Relaxed point defects in Mn3WO6 (R-3)

Each is one defect in a periodic cell, named by the atoms that it adds and removes. Nearby atoms may have rearranged, and its site needn't be the most stable one. Unless it was free, the lattice is the bulk crystal's, which may come from another functional.

One Mn vacancy (Mn23O48W8, net moment 33 μB), relaxed in r2SCAN+U:
79
Lattice="0.0075 -0.0017 10.4745 8.8758 5.1425 -3.486 8.8727 15.4241 -10.4707" pbc="T T T"
W 13.352 17.988 -12.195
Mn 16.413 18.744 -11.657
O 13.921 16.513 -11.133
O 16.762 19.121 -9.609
O 9.507 13.996 -9.293
Mn 14.167 15.906 -9.164
Mn 11.147 15.078 -8.292
O 12.473 16.738 -8.119
O 14.963 17.744 -8.037
O 11.714 13.007 -7.641
W 8.834 10.284 -6.945
W 13.348 17.969 -6.929
O 10.368 15.174 -6.37
O 7.261 10.262 -5.965
O 9.521 8.849 -5.86
O 9.64 11.535 -5.793
O 13.958 16.569 -5.768
Mn 11.019 13.146 -5.672
Mn 7.492 8.445 -4.83
Mn 11.084 9.952 -4.801
Mn 15.611 17.688 -4.767
O 12.358 11.609 -4.676
Mn 11.999 16.248 -4.721
O 16.985 19.288 -4.742
Mn 8.07 12.742 -4.565
O 12.559 14.286 -4.629
O 5.077 6.187 -4.183
O 5.404 8.944 -4.161
O 9.517 13.912 -4.178
W 13.274 12.88 -3.566
W 8.853 5.188 -3.356
O 7.963 9.335 -3.034
O 10.583 10.128 -2.804
O 8.435 12.019 -2.837
O 12.326 16.723 -2.755
O 14.91 17.745 -2.804
O 7.298 5.125 -2.417
O 11.641 13.014 -2.365
Mn 5.303 5.681 -2.181
Mn 5.919 9.474 -2.217
Mn 9.728 13.481 -2.074
W 8.972 10.231 -1.777
Mn 11.955 11.119 -1.31
Mn 12.475 14.899 -1.268
O 5.841 7.603 -1.207
O 10.387 15.118 -1.241
O 9.631 8.863 -0.761
O 7.333 10.498 -0.773
O 2.846 2.778 -0.688
O 5.456 3.843 -0.661
O 9.824 11.64 -0.741
O 8.216 6.642 0.705
O 12.334 11.544 0.703
O 12.698 14.318 0.724
O 1.064 1.175 1.042
O 5.262 8.981 1.143
O 4.991 6.358 1.163
Mn 9.688 8.305 1.206
Mn 6.71 10.525 1.229
Mn 2.291 2.863 1.3
Mn 5.783 4.386 1.32
Mn 10.219 12.008 1.264
W 8.876 5.295 1.685
Mn 6.576 7.462 2.191
O 7.994 9.013 2.234
O 3.912 3.942 2.338
O 10.391 10.115 2.327
O 8.239 11.653 2.302
O 7.251 5.302 2.764
O 6.042 7.463 4.193
O 2.915 2.699 4.638
O 5.365 3.793 4.69
Mn 6.716 5.416 4.762
W 4.431 7.667 5.267
Mn 3.587 4.627 5.734
O 8.289 6.503 5.839
O 0.999 1.219 6.317
O 3.854 4.067 7.709
Mn 1.396 1.735 8.339
